Relaxed point defects in CdBe4Te5 (I-4m2)

Each is one defect in a periodic cell, named by the atoms that it adds and removes. Nearby atoms may have rearranged, and its site needn't be the most stable one. Unless it was free, the lattice is the bulk crystal's, which may come from another functional.

One Te vacancy (Be36Cd9Te44, charge +2), relaxed in r2SCAN+rVV10:
89
Lattice="12.2219 0 0 0 12.2219 0 6.1109 6.1109 14.8058" pbc="T T T"
Cd 4.11 4.131 0.003
Cd 8.114 4.132 0.003
Cd 4.111 12.165 0.005
Cd 8.114 12.166 0.003
Cd 12.223 8.146 0.063
Te 4.089 2.038 1.853
Te 8.126 2.038 1.851
Te 12.222 6.007 1.928
Te 4.087 6.127 1.895
Te 8.134 6.132 1.895
Te 4.09 10.166 1.898
Te 8.134 10.166 1.894
Te 12.222 10.287 1.925
Be 2.081 6.111 3.241
Be 10.141 6.111 3.24
Be 2.08 10.182 3.24
Be 10.141 10.184 3.24
Be 6.109 2.038 3.263
Be 6.111 6.12 3.262
Be 6.113 10.176 3.265
Be 2.478 2.035 3.562
Be 9.738 2.036 3.561
Te 6.111 4.077 4.639
Te 2.025 8.147 4.623
Te 6.113 8.148 4.649
Te 10.195 8.148 4.621
Te 6.109 12.22 4.64
Te 2.033 4.087 4.654
Te 10.189 4.087 4.653
Te 2.032 12.206 4.653
Te 10.19 12.207 4.654
Be 4.073 8.149 6.018
Be 8.15 8.15 6.02
Be 12.22 8.147 6.017
Be 4.1 4.079 6.056
Be 8.122 4.08 6.054
Be 12.222 4.057 6.054
Be 4.098 12.218 6.056
Be 8.122 12.219 6.053
Be 12.222 12.239 6.057
Te 4.072 6.118 7.406
Te 8.147 6.118 7.406
Te 12.222 6.108 7.394
Te 4.073 10.179 7.407
Te 8.148 10.181 7.406
Te 12.222 10.186 7.393
Te 4.074 14.259 7.418
Te 8.147 14.26 7.415
Te 12.219 14.26 7.409
Be 6.11 6.107 8.783
Be 10.186 6.106 8.779
Be 14.257 6.106 8.78
Be 6.111 10.194 8.784
Be 10.186 10.194 8.778
Be 14.256 10.194 8.779
Be 6.112 14.262 8.799
Be 10.186 14.26 8.788
Be 14.255 14.261 8.786
Te 14.247 8.15 10.15
Te 10.195 8.15 10.148
Te 6.108 8.15 10.151
Te 6.109 12.224 10.176
Te 10.188 12.229 10.16
Te 14.251 12.231 10.158
Te 6.11 16.3 10.177
Te 10.188 16.292 10.158
Te 14.252 16.292 10.16
Be 8.144 8.149 11.501
Be 16.296 8.148 11.502
Be 8.158 12.24 11.541
Be 16.28 12.238 11.539
Be 8.159 16.285 11.54
Be 12.22 16.291 11.55
Be 16.282 16.284 11.539
Be 12.22 8.148 11.55
Be 12.219 12.227 11.55
Te 8.223 6.131 12.875
Te 12.224 6.112 12.902
Te 16.215 6.127 12.874
Te 8.227 10.17 12.872
Te 12.221 10.183 12.902
Te 16.214 10.169 12.873
Te 8.127 14.263 12.932
Te 12.219 14.259 12.903
Te 16.318 14.261 12.93
Cd 6.109 10.549 14.52
Cd 6.111 17.965 14.518
Cd 10.193 14.259 14.786
Cd 14.25 14.26 14.783

One Te vacancy (Be36Cd9Te44, charge -2), loosely relaxed in r2SCAN+rVV10:
89
Lattice="12.2219 0 0 0 12.2219 0 6.1109 6.1109 14.8058" pbc="T T T"
Cd 12.222 0.529 0.02
Cd 12.225 8.024 0.042
Cd 12.222 2.845 1.358
Te 12.221 10.318 1.711
Te 12.222 5.784 1.763
Te 4.061 6.078 1.847
Te 8.164 6.078 1.849
Te 4.065 10.223 1.834
Te 8.157 10.226 1.835
Te 3.901 2.067 1.895
Te 8.277 2.072 1.896
Be 6.094 2.073 3.058
Be 1.985 10.216 3.15
Be 10.238 10.215 3.149
Be 1.984 6.09 3.179
Be 6.112 6.113 3.184
Be 10.24 6.087 3.181
Be 6.111 10.208 3.183
Be 11.102 2.092 3.633
Be 13.388 2.091 3.618
Te 6.108 12.268 4.549
Te 6.109 4.07 4.581
Te 2.009 8.162 4.552
Te 6.111 8.161 4.576
Te 10.215 8.162 4.554
Te 1.978 12.225 4.618
Te 10.247 12.233 4.607
Te 2.013 4.124 4.683
Te 10.212 4.114 4.679
Be 4.073 12.254 5.948
Be 8.15 12.259 5.942
Be 4.089 4.085 5.99
Be 8.131 4.08 5.987
Be 4.06 8.163 5.953
Be 8.161 8.163 5.952
Be 12.223 8.164 5.983
Be 12.223 4.155 6.09
Be 12.22 12.173 6.056
Te 4.064 10.205 7.342
Te 8.158 10.209 7.338
Te 4.073 6.133 7.372
Te 8.149 6.13 7.369
Te 12.22 6.173 7.444
Te 12.222 10.163 7.42
Te 4.072 14.268 7.371
Te 8.144 14.267 7.372
Te 12.218 14.267 7.406
Be 6.112 10.194 8.74
Be 6.112 6.146 8.766
Be 10.167 6.148 8.8
Be 14.276 6.148 8.8
Be 10.174 10.191 8.777
Be 14.269 10.19 8.779
Be 6.108 14.249 8.767
Be 10.176 14.257 8.784
Be 14.264 14.258 8.784
Te 6.109 8.173 10.139
Te 6.111 12.217 10.143
Te 6.11 16.302 10.133
Te 10.16 8.179 10.176
Te 14.279 8.178 10.177
Te 10.17 12.222 10.167
Te 14.272 12.22 10.167
Te 10.174 16.303 10.157
Te 14.265 16.305 10.158
Be 12.219 8.178 11.544
Be 12.22 12.216 11.546
Be 8.138 8.22 11.6
Be 16.304 8.221 11.601
Be 8.14 12.133 11.596
Be 16.302 12.136 11.596
Be 8.133 16.299 11.562
Be 12.219 16.312 11.554
Be 16.308 16.3 11.561
Te 8.118 6.115 12.876
Te 12.219 6.13 12.896
Te 16.322 6.117 12.876
Te 12.215 10.2 12.909
Te 8.129 14.237 12.894
Te 16.318 14.239 12.896
Te 12.222 14.266 12.904
Te 7.95 10.183 13.003
Te 16.488 10.185 13.003
Cd 10.082 10.111 14.712
Cd 14.356 10.111 14.71
Cd 10.15 6.226 14.774
Cd 14.291 6.23 14.772
Cd 10.163 14.25 14.791
Cd 14.286 14.251 14.793

One Te vacancy (Be36Cd9Te44, charge -1, atomic moments summing to 0.5 μB), loosely relaxed in r2SCAN+rVV10:
89
Lattice="12.2219 0 0 0 12.2219 0 6.1109 6.1109 14.8058" pbc="T T T"
Cd 12.23 8.032 0.052
Cd 0.149 0.544 0.153
Cd 11.855 2.846 1.499
Te 12.229 10.305 1.734
Te 4.078 2.072 1.791
Te 12.202 5.808 1.771
Te 4.074 10.19 1.847
Te 8.113 2.086 1.851
Te 4.056 6.092 1.856
Te 8.153 6.102 1.867
Te 8.155 10.212 1.853
Be 1.998 10.176 3.145
Be 6.096 2.057 3.204
Be 10.108 2.154 3.241
Be 1.974 6.094 3.154
Be 6.105 6.118 3.198
Be 10.228 6.121 3.199
Be 6.114 10.199 3.199
Be 10.23 10.229 3.167
Be 2.348 2.031 3.394
Te 1.999 4.069 4.61
Te 6.093 4.086 4.616
Te 2.011 8.142 4.559
Te 6.109 8.159 4.594
Te 10.21 8.18 4.57
Te 2.013 12.214 4.585
Te 6.11 12.24 4.597
Te 10.207 12.288 4.554
Te 10.139 4.124 4.671
Be 4.072 4.08 6.013
Be 8.113 4.105 6.043
Be 12.187 4.072 6.031
Be 4.056 8.155 5.961
Be 8.163 8.172 5.97
Be 12.222 8.165 5.982
Be 4.081 12.227 5.994
Be 8.168 12.249 5.972
Be 12.201 12.253 5.994
Te 4.058 6.128 7.377
Te 12.223 6.128 7.388
Te 8.139 6.151 7.395
Te 4.064 10.188 7.363
Te 8.157 10.207 7.361
Te 12.228 10.206 7.367
Te 4.065 14.26 7.387
Te 8.143 14.268 7.392
Te 12.227 14.262 7.41
Be 6.101 6.14 8.781
Be 10.183 6.138 8.784
Be 14.259 6.137 8.795
Be 6.112 10.195 8.759
Be 10.193 10.201 8.761
Be 14.26 10.194 8.778
Be 6.106 14.252 8.784
Be 10.181 14.259 8.792
Be 14.27 14.253 8.812
Te 6.105 8.17 10.148
Te 6.111 16.302 10.149
Te 10.184 8.178 10.156
Te 14.277 8.172 10.181
Te 6.107 12.218 10.157
Te 10.175 12.22 10.165
Te 14.28 12.207 10.191
Te 10.186 16.308 10.16
Te 14.278 16.312 10.177
Be 12.222 8.178 11.543
Be 12.219 12.219 11.548
Be 8.158 8.225 11.575
Be 16.305 8.207 11.625
Be 8.145 12.139 11.589
Be 16.317 12.131 11.629
Be 8.142 16.296 11.563
Be 12.229 16.312 11.556
Be 16.325 16.315 11.598
Te 8.123 6.128 12.868
Te 12.252 6.133 12.904
Te 12.202 10.2 12.916
Te 8.126 14.239 12.899
Te 16.324 14.24 12.916
Te 12.23 14.268 12.906
Te 16.42 6.133 12.951
Te 7.914 10.179 12.982
Te 16.506 10.16 13.056
Cd 10.156 6.089 14.73
Cd 10.032 10.247 14.665
Cd 14.337 10.221 14.698
Cd 14.341 6.144 14.761
Cd 10.168 14.246 14.77
Cd 14.285 14.258 14.791

One Te vacancy (Be36Cd9Te44, charge -3, atomic moments summing to 0.4 μB), loosely relaxed in r2SCAN+rVV10:
89
Lattice="12.2219 0 0 0 12.2219 0 6.1109 6.1109 14.8058" pbc="T T T"
Cd 12.224 8.043 0.104
Cd 12.22 2.673 1.706
Te 12.224 5.756 1.746
Te 12.225 10.376 1.681
Te 4.062 6.081 1.827
Te 8.163 6.08 1.828
Te 4.065 10.219 1.816
Te 8.16 10.22 1.813
Te 3.922 2.063 1.875
Te 8.249 2.065 1.873
Be 6.09 2.064 3.01
Be 1.972 10.23 3.128
Be 10.255 10.23 3.124
Be 1.976 6.102 3.157
Be 6.112 6.113 3.168
Be 10.25 6.103 3.155
Be 6.113 10.204 3.164
Be 13.294 2.132 3.932
Be 11.202 2.133 3.965
Te 2.005 8.17 4.534
Te 10.219 8.171 4.534
Te 6.107 12.259 4.538
Te 6.109 4.069 4.566
Te 6.111 8.16 4.57
Te 2.001 12.216 4.625
Te 10.222 12.22 4.616
Te 2.055 4.173 4.707
Te 10.172 4.167 4.695
Be 4.054 8.163 5.94
Be 8.168 8.163 5.937
Be 4.078 12.241 5.944
Be 8.144 12.247 5.938
Be 4.11 4.092 6
Be 8.115 4.09 5.992
Be 12.222 4.08 6.047
Be 12.222 8.156 5.978
Be 12.22 12.195 6.037
Te 4.076 10.198 7.341
Te 8.146 10.201 7.336
Te 4.084 6.141 7.373
Te 8.136 6.14 7.368
Te 12.22 6.153 7.424
Te 12.221 10.16 7.408
Te 12.222 14.248 7.432
Te 4.076 14.261 7.369
Te 8.143 14.264 7.366
Be 6.112 10.186 8.746
Be 10.172 6.15 8.779
Be 14.268 6.147 8.782
Be 6.111 6.153 8.772
Be 10.175 10.186 8.761
Be 14.267 10.186 8.763
Be 6.11 14.245 8.76
Be 14.263 14.25 8.786
Be 10.178 14.252 8.781
Te 6.111 8.171 10.146
Te 6.109 12.216 10.139
Te 6.111 16.297 10.123
Te 10.173 16.303 10.138
Te 14.266 16.3 10.141
Te 10.165 8.178 10.16
Te 14.273 8.176 10.159
Te 10.164 12.218 10.156
Te 14.277 12.214 10.159
Be 12.219 8.178 11.534
Be 12.219 12.215 11.528
Be 12.219 16.309 11.53
Be 16.303 16.286 11.549
Be 8.151 8.212 11.592
Be 16.288 8.214 11.591
Be 8.142 12.131 11.594
Be 16.299 12.126 11.596
Be 8.137 16.29 11.552
Te 16.313 6.099 12.848
Te 8.121 6.101 12.855
Te 12.218 6.121 12.872
Te 12.217 10.205 12.892
Te 8.111 14.235 12.899
Te 16.333 14.232 12.9
Te 12.224 14.267 12.884
Te 7.942 10.18 12.985
Te 16.501 10.177 12.992
Cd 6.101 6.865 14.718
Cd 10.078 10.096 14.701
Cd 14.362 10.096 14.698
Cd 10.153 6.232 14.76
Cd 14.289 6.233 14.757
Cd 14.287 14.249 14.775
Cd 10.162 14.251 14.772

One Cd vacancy (Be36Cd8Te45, charge -2), loosely relaxed in r2SCAN+rVV10:
89
Lattice="12.2219 0 0 0 12.2219 0 6.1109 6.1109 14.8058" pbc="T T T"
Cd 8.175 4.047 -0.001
Cd 4.046 8.178 0
Cd 8.178 8.179 -0.001
Cd 12.219 3.93 0.079
Cd 12.222 8.295 0.076
Te 12.221 1.819 1.785
Te 12.22 6.11 1.849
Te 12.223 10.406 1.784
Te 4.055 2.013 1.888
Te 8.165 2.01 1.884
Te 4.071 6.11 1.878
Te 8.151 6.11 1.875
Te 4.055 10.213 1.888
Te 8.168 10.216 1.885
Be 1.947 2.034 3.189
Be 6.112 2.03 3.209
Be 10.274 2.034 3.188
Be 2.015 6.11 3.227
Be 6.113 6.11 3.228
Be 10.206 6.111 3.229
Be 1.947 10.187 3.19
Be 6.113 10.191 3.208
Be 10.276 10.187 3.189
Te 2.024 4.065 4.613
Te 6.111 4.069 4.624
Te 10.2 4.065 4.612
Te 2.026 8.155 4.613
Te 6.11 8.152 4.624
Te 10.199 8.156 4.616
Te 2.035 12.222 4.637
Te 6.113 12.222 4.63
Te 10.185 12.223 4.634
Be 4.059 4.073 6
Be 8.164 4.075 5.998
Be 12.223 4.076 6.011
Be 4.06 8.149 6.003
Be 8.162 8.149 5.999
Be 12.224 8.147 6.011
Be 4.065 12.224 6.01
Be 8.159 12.223 6.012
Be 12.221 12.223 6.012
Te 4.076 6.11 7.391
Te 8.148 6.112 7.391
Te 12.219 6.111 7.403
Te 4.071 10.186 7.402
Te 8.15 10.182 7.402
Te 12.223 10.186 7.41
Te 4.072 14.261 7.403
Te 8.15 14.264 7.401
Te 12.222 14.26 7.411
Be 6.112 6.114 8.791
Be 10.184 6.112 8.794
Be 14.258 6.114 8.79
Be 6.111 10.175 8.793
Be 10.186 10.176 8.801
Be 14.259 10.171 8.803
Be 6.112 14.272 8.793
Be 10.185 14.273 8.802
Be 14.259 14.276 8.803
Te 6.109 8.148 10.172
Te 10.176 8.141 10.186
Te 14.263 8.137 10.191
Te 6.108 12.225 10.172
Te 10.178 12.225 10.183
Te 14.263 12.224 10.179
Te 6.109 16.302 10.169
Te 10.178 16.308 10.189
Te 14.266 16.313 10.187
Be 8.145 8.059 11.615
Be 12.218 8.128 11.576
Be 16.295 8.062 11.615
Be 8.138 12.224 11.595
Be 12.222 12.224 11.575
Be 16.301 12.223 11.595
Be 12.222 16.32 11.575
Be 8.145 16.388 11.612
Be 16.296 16.388 11.614
Te 8.118 10.168 12.917
Te 12.222 10.184 12.927
Te 16.319 10.169 12.92
Te 8.122 14.281 12.915
Te 12.221 14.264 12.927
Te 16.322 14.279 12.916
Te 7.916 6.111 13.017
Te 12.226 6.112 12.956
Te 16.515 6.114 13.016
Cd 10.039 6.113 14.726
Cd 14.406 6.113 14.724
Cd 10.155 10.158 14.804

One Be vacancy (Be35Cd9Te45, charge -1, atomic moments summing to 0.6 μB), relaxed in r2SCAN+rVV10:
89
Lattice="12.2219 0 0 0 12.2219 0 6.1109 6.1109 14.8058" pbc="T T T"
Cd 12.22 0.002 0.002
Cd 4.09 12.222 0.01
Cd 8.133 12.223 0.01
Te 4.075 6.108 1.841
Te 8.142 6.113 1.837
Te 4.072 2.048 1.904
Te 8.154 2.049 1.901
Te 12.225 2.048 1.899
Te 12.221 6.109 1.879
Te 4.074 10.171 1.9
Te 8.156 10.173 1.9
Te 12.226 10.174 1.895
Be 6.116 2.032 3.249
Be 2.053 6.106 3.218
Be 6.113 6.105 3.2
Be 10.172 6.109 3.216
Be 6.116 10.186 3.248
Be 2.041 2.039 3.256
Be 10.188 2.039 3.254
Be 2.043 10.179 3.253
Be 10.191 10.18 3.252
Te 2.038 4.083 4.639
Te 6.113 4.081 4.628
Te 10.185 4.083 4.636
Te 2.038 8.135 4.635
Te 6.112 8.133 4.623
Te 10.184 8.136 4.635
Te 2.036 12.219 4.645
Te 6.117 12.22 4.644
Te 10.193 12.22 4.643
Be 4.083 4.075 6.018
Be 8.146 4.074 6.021
Be 12.224 4.07 6.034
Be 4.083 8.146 6.016
Be 8.143 8.144 6.016
Be 12.224 8.149 6.031
Be 4.081 12.22 6.027
Be 8.153 12.221 6.028
Be 12.226 12.22 6.041
Te 4.076 6.111 7.404
Te 8.147 6.11 7.405
Te 12.222 6.11 7.412
Te 4.083 10.178 7.398
Te 8.145 10.179 7.4
Te 12.224 10.182 7.415
Te 4.082 14.263 7.397
Te 8.146 14.259 7.406
Te 12.226 14.256 7.416
Be 6.111 6.109 8.792
Be 10.184 6.11 8.805
Be 14.262 6.113 8.806
Be 6.113 10.184 8.79
Be 10.176 10.207 8.808
Be 14.278 10.219 8.809
Be 10.182 14.232 8.814
Be 14.281 14.229 8.81
Be 6.112 14.257 8.79
Te 6.106 8.145 10.179
Te 10.185 8.145 10.179
Te 14.25 8.15 10.178
Te 6.106 12.22 10.177
Te 10.167 12.215 10.16
Te 14.262 12.225 10.158
Te 6.111 16.294 10.18
Te 10.191 16.296 10.181
Te 14.254 16.299 10.178
Be 8.174 12.221 11.543
Be 16.261 12.224 11.536
Be 8.151 8.158 11.567
Be 12.217 8.18 11.626
Be 16.282 8.158 11.568
Be 8.157 16.286 11.568
Be 12.227 16.272 11.63
Be 16.287 16.287 11.567
Te 12.205 10.282 12.781
Te 12.208 14.169 12.781
Te 8.153 6.112 12.921
Te 12.224 6.116 12.921
Te 16.287 6.111 12.92
Te 8.161 10.187 12.932
Te 16.26 10.189 12.928
Te 8.161 14.255 12.93
Te 16.264 14.256 12.927
Cd 10.313 10.14 14.759
Cd 14.117 10.149 14.757
Cd 18.322 10.184 14.794
Cd 10.313 14.293 14.758
Cd 14.117 14.301 14.754
Cd 18.324 14.259 14.792

One interstitial Te atom (Be36Cd9Te46, charge -2), loosely relaxed in r2SCAN+rVV10:
91
Lattice="12.2219 0 0 0 12.2219 0 6.1109 6.1109 14.8058" pbc="T T T"
Cd 4.076 4.073 0.007
Cd 4.075 8.2 0.036
Cd 4.074 12.161 0.034
Te 4.075 2.029 1.892
Te 8.15 2.032 1.87
Te 12.22 2.033 1.876
Te 4.074 6.113 1.896
Te 8.15 6.105 1.874
Te 12.217 6.107 1.88
Te 4.074 10.18 2.001
Te 7.958 10.178 2.129
Te 12.416 10.182 2.143
Be 2.037 2.028 3.249
Be 6.115 2.03 3.246
Be 10.183 2.048 3.221
Be 6.115 6.106 3.249
Be 10.182 6.091 3.226
Be 10.186 10.178 3.244
Be 2.035 6.107 3.251
Be 6.042 10.176 3.45
Be 2.109 10.178 3.458
Te 2.038 4.067 4.647
Te 6.113 4.068 4.646
Te 10.183 4.068 4.634
Te 10.185 8.102 4.62
Te 10.18 12.262 4.617
Te 2.073 8.079 4.728
Te 6.079 8.08 4.725
Te 2.071 12.28 4.725
Te 6.082 12.278 4.72
Be 8.157 4.069 6.028
Be 12.211 4.071 6.026
Be 8.172 8.093 6.012
Be 12.198 8.092 6.01
Be 8.172 12.273 6.01
Be 12.194 12.274 6.004
Be 4.075 4.072 6.055
Be 4.076 8.071 6.112
Be 4.077 12.294 6.105
Te 8.218 10.184 7.298
Te 12.147 10.184 7.293
Te 8.153 6.078 7.435
Te 12.214 6.079 7.435
Te 4.076 10.186 7.378
Te 8.15 14.284 7.436
Te 12.213 14.286 7.432
Te 4.075 6.061 7.497
Te 4.073 14.304 7.492
Be 6.214 10.186 8.628
Be 14.155 10.189 8.619
Be 10.183 6.086 8.821
Be 10.184 10.184 8.769
Be 10.183 14.278 8.82
Be 6.127 6.073 8.86
Be 14.242 6.073 8.859
Be 6.124 14.296 8.859
Be 14.241 14.297 8.856
Te 6.195 8.231 10.04
Te 14.165 8.235 10.031
Te 6.19 12.142 10.041
Te 14.173 12.144 10.037
Te 10.182 8.149 10.179
Te 10.18 12.218 10.181
Te 10.182 16.294 10.227
Te 6.087 16.295 10.3
Te 14.276 16.294 10.3
Be 16.289 8.455 11.193
Be 16.29 11.924 11.209
Be 8.137 8.147 11.568
Be 12.227 8.146 11.566
Be 8.134 12.225 11.57
Be 12.229 12.225 11.565
Be 8.138 16.294 11.616
Be 12.226 16.293 11.615
Be 16.295 16.299 11.916
Te 16.288 6.64 12.515
Te 16.291 13.733 12.544
Te 16.294 10.183 12.81
Te 8.147 10.186 12.923
Te 12.223 10.186 12.919
Te 8.122 6.12 12.961
Te 12.244 6.117 12.961
Te 12.248 14.249 12.965
Te 8.12 14.251 12.968
Te 16.309 16.304 14.359
Cd 14.407 6.135 14.749
Cd 18.183 6.145 14.747
Cd 14.311 10.184 14.761
Cd 18.279 10.185 14.767
Cd 14.406 14.237 14.762
Cd 18.191 14.24 14.769

One interstitial Te atom (Be36Cd9Te46, charge -1, atomic moments summing to 0.6 μB), relaxed in r2SCAN+rVV10:
91
Lattice="12.2219 0 0 0 12.2219 0 6.1109 6.1109 14.8058" pbc="T T T"
Cd 4.071 4.028 0.004
Cd 4.076 8.149 0.007
Cd 4.076 12.198 0.018
Cd 0.138 12.192 0.203
Cd 8.029 12.196 0.185
Te 8.166 6.089 1.787
Te 12.2 6.086 1.789
Te 4.073 2.007 1.931
Te 4.071 6.089 1.875
Te 4.073 10.164 1.932
Te 8.077 2.069 2.039
Te 12.294 2.067 2.047
Te 8.075 10.105 2.047
Te 12.294 10.103 2.055
Be 2.009 6.087 3.201
Be 6.136 6.088 3.197
Be 10.182 6.086 3.167
Be 6.075 2.037 3.346
Be 10.183 2.019 3.287
Be 6.073 10.137 3.349
Be 10.182 10.151 3.292
Be 2.075 2.035 3.351
Be 2.076 10.138 3.354
Te 10.18 4.092 4.621
Te 10.181 8.079 4.623
Te 2.049 4.096 4.672
Te 6.099 4.098 4.669
Te 2.05 8.076 4.674
Te 6.101 8.076 4.671
Te 2.058 12.199 4.707
Te 6.093 12.199 4.702
Te 10.182 12.198 4.657
Be 8.164 4.092 6.011
Be 12.2 4.095 6.007
Be 8.166 8.083 6.012
Be 12.201 8.08 6.007
Be 8.158 12.2 6.034
Be 12.208 12.2 6.033
Be 4.075 4.101 6.051
Be 4.076 8.075 6.051
Be 4.075 12.199 6.079
Te 8.15 6.087 7.444
Te 12.217 6.087 7.445
Te 4.076 10.128 7.409
Te 8.185 10.124 7.367
Te 12.182 10.12 7.363
Te 4.073 14.269 7.408
Te 8.186 14.273 7.369
Te 12.182 14.277 7.364
Te 4.076 6.088 7.471
Be 6.162 10.107 8.723
Be 14.207 10.108 8.716
Be 6.16 14.291 8.724
Be 14.206 14.293 8.721
Be 6.114 6.085 8.832
Be 10.183 6.088 8.828
Be 14.256 6.085 8.831
Be 10.184 10.151 8.802
Be 10.185 14.249 8.804
Te 6.231 12.198 9.973
Te 14.131 12.2 9.97
Te 6.124 8.129 10.187
Te 10.182 8.128 10.21
Te 14.242 8.13 10.183
Te 10.181 12.2 10.199
Te 6.126 16.267 10.194
Te 10.181 16.273 10.211
Te 14.248 16.269 10.193
Be 16.29 12.191 10.964
Be 16.295 8.372 11.5
Be 16.299 16.016 11.515
Be 8.141 8.138 11.602
Be 12.224 8.137 11.598
Be 8.123 12.2 11.584
Be 12.239 12.201 11.581
Be 8.143 16.257 11.606
Be 12.225 16.259 11.599
Te 16.288 10.531 12.565
Te 16.291 13.851 12.563
Te 12.265 6.087 12.946
Te 8.104 6.087 12.951
Te 8.1 10.159 12.961
Te 12.257 10.16 12.954
Te 8.102 14.237 12.965
Te 12.264 14.241 12.959
Te 16.311 7.61 13.72
Te 16.31 16.77 13.738
Cd 14.448 10.071 14.724
Cd 18.13 10.067 14.725
Cd 14.457 14.328 14.727
Cd 18.132 14.327 14.727

One interstitial Te atom (Be36Cd9Te46, charge -3, atomic moments summing to 0.4 μB), loosely relaxed in r2SCAN+rVV10:
91
Lattice="12.2219 0 0 0 12.2219 0 6.1109 6.1109 14.8058" pbc="T T T"
Cd 4.074 4.069 0.005
Cd 4.078 8.201 0.018
Cd 4.076 12.157 0.019
Te 4.078 2.022 1.896
Te 8.149 2.042 1.889
Te 12.228 2.036 1.893
Te 4.079 6.115 1.898
Te 8.153 6.103 1.896
Te 12.228 6.107 1.899
Te 4.078 10.178 2.005
Te 7.96 10.188 2.187
Te 12.412 10.192 2.171
Be 10.186 2.049 3.225
Be 10.187 6.091 3.233
Be 2.037 2.032 3.253
Be 6.115 2.034 3.251
Be 2.039 6.103 3.256
Be 6.115 6.101 3.256
Be 10.184 10.181 3.26
Be 2.111 10.18 3.46
Be 6.034 10.18 3.469
Te 10.186 4.067 4.632
Te 10.187 8.1 4.629
Te 10.184 12.266 4.627
Te 2.041 4.067 4.654
Te 6.108 4.066 4.654
Te 2.077 8.078 4.73
Te 6.066 8.076 4.73
Te 2.079 12.282 4.73
Te 6.069 12.284 4.73
Be 8.16 4.074 6.026
Be 12.212 4.071 6.028
Be 8.169 8.09 6.004
Be 12.202 8.09 6.01
Be 8.17 12.278 6.004
Be 12.201 12.279 6.005
Be 4.074 4.073 6.064
Be 4.073 8.066 6.122
Be 4.075 12.301 6.12
Te 8.227 10.186 7.282
Te 12.146 10.187 7.285
Te 8.153 6.083 7.433
Te 12.221 6.08 7.434
Te 4.078 10.185 7.379
Te 8.152 14.289 7.433
Te 12.22 14.288 7.435
Te 4.074 6.06 7.505
Te 4.076 14.31 7.504
Be 6.223 10.183 8.611
Be 14.152 10.184 8.611
Be 10.185 6.086 8.814
Be 10.184 10.183 8.758
Be 10.184 14.28 8.814
Be 6.129 6.078 8.862
Be 14.24 6.077 8.864
Be 6.129 14.291 8.863
Be 14.241 14.294 8.864
Te 6.196 8.238 10.033
Te 14.17 8.237 10.034
Te 6.197 12.128 10.033
Te 14.168 12.131 10.032
Te 10.179 8.15 10.167
Te 10.181 12.214 10.166
Te 10.18 16.293 10.219
Te 6.092 16.294 10.291
Te 14.27 16.294 10.294
Be 16.294 8.441 11.207
Be 16.294 11.92 11.196
Be 8.139 8.148 11.56
Be 12.222 8.15 11.557
Be 8.141 12.219 11.561
Be 12.221 12.219 11.555
Be 8.143 16.295 11.608
Be 12.218 16.298 11.604
Be 16.291 16.289 11.916
Te 16.294 6.614 12.511
Te 16.297 13.751 12.494
Te 16.295 10.187 12.806
Te 8.13 6.126 12.939
Te 12.24 6.128 12.934
Te 8.137 10.185 12.919
Te 12.228 10.186 12.915
Te 8.126 14.246 12.942
Te 12.24 14.248 12.931
Te 16.272 16.299 14.373
Cd 14.393 6.124 14.762
Cd 18.177 6.125 14.753
Cd 14.313 10.188 14.772
Cd 18.272 10.185 14.782
Cd 14.394 14.244 14.759
Cd 18.178 14.252 14.761

One interstitial Cd atom (Be36Cd10Te45, charge +2), relaxed in r2SCAN+rVV10:
91
Lattice="12.2219 0 0 0 12.2219 0 6.1109 6.1109 14.8058" pbc="T T T"
Cd 4.07 8.16 0.033
Cd 10.185 8.151 1.708
Te 4.076 2.043 1.886
Te 8.14 2.045 1.89
Te 12.231 2.044 1.891
Te 4.072 6.106 1.886
Te 8.121 6.058 1.863
Te 12.25 6.056 1.86
Te 4.073 10.213 1.888
Te 8.122 10.257 1.867
Te 12.249 10.259 1.867
Be 2.054 2.046 3.242
Be 6.097 2.046 3.242
Be 10.185 2.041 3.224
Be 10.187 5.998 3.32
Be 2.076 6.127 3.282
Be 6.07 6.129 3.282
Be 2.08 10.186 3.286
Be 6.069 10.186 3.285
Be 10.188 10.301 3.328
Te 2.038 4.08 4.632
Te 6.112 4.081 4.631
Te 2.044 8.156 4.637
Te 6.1 8.157 4.638
Te 2.037 12.236 4.633
Te 6.109 12.235 4.634
Te 10.185 4.03 4.673
Te 10.188 8.149 4.712
Te 10.184 12.276 4.677
Be 4.075 4.084 6.022
Be 8.126 4.075 6.035
Be 12.243 4.075 6.035
Be 4.072 8.158 6.041
Be 4.073 12.229 6.024
Be 8.125 12.237 6.037
Be 12.243 12.236 6.037
Be 8.087 8.155 6.057
Be 12.283 8.154 6.061
Te 4.074 6.117 7.398
Te 8.137 6.113 7.403
Te 12.229 6.112 7.405
Te 4.072 10.197 7.402
Te 8.136 10.198 7.403
Te 12.228 10.199 7.404
Te 4.071 14.267 7.392
Te 8.136 14.268 7.41
Te 12.231 14.267 7.409
Be 6.1 6.118 8.786
Be 10.183 6.132 8.766
Be 14.268 6.12 8.784
Be 6.1 10.199 8.788
Be 10.182 10.186 8.77
Be 14.266 10.197 8.787
Be 6.1 14.272 8.781
Be 10.184 14.269 8.771
Be 14.267 14.271 8.782
Te 10.182 8.158 10.149
Te 10.183 12.224 10.139
Te 10.183 16.317 10.134
Te 6.114 8.158 10.153
Te 14.251 8.159 10.155
Te 6.099 12.243 10.169
Te 14.264 12.24 10.167
Te 6.105 16.301 10.17
Te 14.26 16.303 10.167
Be 8.151 8.158 11.534
Be 12.213 8.158 11.535
Be 16.294 8.162 11.512
Be 8.147 12.202 11.52
Be 12.217 12.202 11.52
Be 8.153 16.333 11.519
Be 12.213 16.335 11.518
Be 16.293 16.314 11.546
Be 16.292 12.23 11.553
Te 8.241 14.268 12.836
Te 12.115 14.269 12.833
Te 8.167 6.123 12.893
Te 12.204 6.124 12.894
Te 16.298 6.131 12.875
Te 8.165 10.191 12.895
Te 12.205 10.191 12.895
Te 16.3 10.189 12.88
Te 16.291 14.275 12.954
Cd 6.112 6.206 14.727
Cd 14.264 6.205 14.727
Cd 6.112 10.106 14.728
Cd 14.264 10.109 14.728
Cd 6.294 14.28 14.669
Cd 14.068 14.281 14.672
Cd 10.188 6.14 14.794
Cd 10.187 10.177 14.797
